Relaxed structures from a DFT study of gaseous NFCl; name: chlorofluoronitrogen

They can include metastable forms and fragments. An ion may have rearranged or come apart. Learned potentials proposed many of the starting structures.

The neutral form of NFCl (1 Cl, 1 F and 1 N atoms, doublet), relaxed in ωB97X-D3(BJ):
3
pbc="F F F"
N 0.262 0.454 -0.316
F 1.039 -0.577 0.104
Cl -1.301 0.123 0.212

The cation of NFCl (1 Cl, 1 F and 1 N atoms, charge +1, singlet), relaxed in ωB97X-D3(BJ):
3
pbc="F F F"
N 0.199 0.408 -0.293
F 1.043 -0.485 0.042
Cl -1.242 0.077 0.25

The anion of NFCl (1 Cl, 1 F and 1 N atoms, charge -1, triplet), relaxed in ωB97X-D3(BJ):
3
pbc="F F F"
N 1.045 0.035 -0.239
F 0.802 -1.079 0.433
Cl -1.847 1.044 -0.194
